Relaxed structures from a DFT study of Al on Si's site next to interstitial Cu in SiO2 (P3221)

They can include metastable forms, forms that only their symmetry keeps from distorting, and reference structures, such as a clean host or a free molecule. Many lattices were held, and may come from another functional. Learned potentials proposed many of the starting structures, and made any amorphous part.

A supercell with the defect (1 Al, 1 Cu, 96 O and 47 Si atoms, charge -1, net moment 1 μB), relaxed in HSE06:
145
Lattice="-12.2981 4.2602 0 -2.4596 -12.7805 0 7.3788 4.2602 10.8321" pbc="T T T"
Si -3.59 -6.22 0.017
Si -6.095 -2.021 0.031
Si -1.178 -2.009 0
O -11.972 -6.058 0.644
O -7.034 -5.998 0.624
O -9.554 -1.818 0.623
O -7.122 2.443 0.631
O -12.029 2.501 0.649
O -4.645 -10.265 0.667
O -2.138 -5.956 0.657
O -4.643 -1.782 0.687
O -9.583 1.708 1.133
O -4.648 1.748 1.126
O -9.476 -6.704 1.166
O -4.593 -6.718 1.184
O -7.095 -2.519 1.187
O -2.184 -2.502 1.167
O -2.245 -11.2 1.279
O -11.912 -2.079 1.483
Si -3.659 -10.802 1.843
Si -10.953 -6.524 1.789
Si -6.062 -6.506 1.807
Si -8.574 -2.271 1.795
Si -3.631 -2.29 1.837
Si -11.022 1.992 1.798
Si -6.096 1.979 1.781
Si -1.164 -6.367 1.884
O -11.415 -7.938 2.418
O -6.595 -7.891 2.435
O -1.639 -7.826 2.41
O -4.138 -3.68 2.476
O -9.05 -3.648 2.486
O 0.715 -3.606 2.485
O -6.593 0.605 2.452
O -1.867 0.672 2.506
O 1.406 -1.128 2.931
O -6.004 3.114 2.924
O -3.538 -9.626 2.954
O -10.907 -5.43 2.984
O -6.023 -5.405 2.987
O -3.579 -1.209 3.033
O -8.48 -1.143 2.956
O -1.295 -5.283 3.085
Si -2.566 -8.496 3.548
Si -7.526 -8.539 3.584
Si -9.98 -4.285 3.633
Si -5.078 -4.279 3.644
Si -0.21 -4.227 3.648
Si -7.536 -0.018 3.603
Si -9.939 4.264 3.555
Si -2.708 -0.016 3.673
O -8.481 -7.425 4.245
O -3.494 -7.355 4.197
O -8.466 1.129 4.248
O 1.456 1.181 4.17
O -10.919 -3.168 4.31
O -5.994 -3.127 4.29
O -1.069 -3.051 4.321
O -3.692 1.062 4.347
O -1.599 -9.101 4.692
O -4.125 3.61 4.735
O -9.032 -4.918 4.779
O -4.177 -4.913 4.822
O 0.748 -4.911 4.752
O -6.597 -0.631 4.762
O -1.705 -0.575 4.807
O -9.054 3.634 4.75
Si 1.37 2.294 5.327
Si -8.528 -6.308 5.408
Si -3.618 -6.306 5.406
Si 1.288 -6.269 5.423
Si -6.079 -1.996 5.438
Si -3.657 2.241 5.446
Si -8.545 2.255 5.398
Si -1.157 -1.934 5.468
O -7.061 -6.108 6.029
O -2.176 2.432 6.045
O 2.807 2.519 6.018
O -2.194 -6.038 6.103
O -9.563 -1.739 6.074
O -4.635 -1.75 6.106
O 0.299 -1.685 6.105
O -7.098 2.507 6.05
O -4.626 -6.939 6.495
O 0.345 1.79 6.453
O 0.283 -6.747 6.59
O -7.107 -2.471 6.582
O -2.156 -2.465 6.611
O 2.743 -2.497 6.556
O -4.655 1.826 6.633
O -7.068 5.994 6.582
Si -1.094 1.951 7.144
Si -6.058 -6.65 7.173
Si -1.165 -6.515 7.247
Si -8.555 -2.231 7.237
Si 1.308 -2.24 7.233
Si -6.125 2.024 7.245
Si 3.772 2.009 7.205
Si -3.611 -2.234 7.26
O -1.46 0.489 7.725
O -4.172 4.79 7.845
O -1.646 -7.898 7.907
O 3.239 -7.883 7.869
O -4.085 -3.635 7.883
O 0.775 -3.627 7.853
O -6.643 0.629 7.855
O 3.219 0.646 7.859
O -5.896 -5.527 8.295
O -1.001 3.058 8.312
O -1.093 -5.38 8.39
O 3.785 -5.366 8.391
O 1.416 -1.157 8.42
O -3.495 -1.07 8.377
O -6.108 3.135 8.408
O 3.833 3.136 8.357
Si -2.465 0.06 8.925
Si 2.306 -8.513 9.022
Si -5.073 -4.323 8.972
Si -0.148 -4.244 9.024
Si -7.554 0.018 9.046
Si 2.325 0.014 9.043
Si -0.143 4.213 9.021
Si -5.095 4.219 9.05
O -3.199 1.421 9.343
O -6.107 -3.276 9.531
O 1.373 -7.369 9.662
O -1.066 -3.094 9.671
O 3.829 -3.073 9.683
O 1.371 1.134 9.69
O -1.115 5.327 9.657
O -6.005 5.407 9.663
O -1.616 -0.582 10.148
O -4.141 -4.94 10.151
O 0.785 -4.873 10.179
O -6.632 -0.621 10.188
O 3.273 -0.576 10.205
O -4.193 3.587 10.203
O 0.776 3.616 10.206
O 5.668 3.627 10.19
Si 1.3 -6.255 10.828
Al -6.174 -2.187 10.827
Si -1.118 -1.957 10.816
Cu -4.823 0.156 10.831
Si -3.672 2.152 10.825
Si -1.195 6.46 10.806
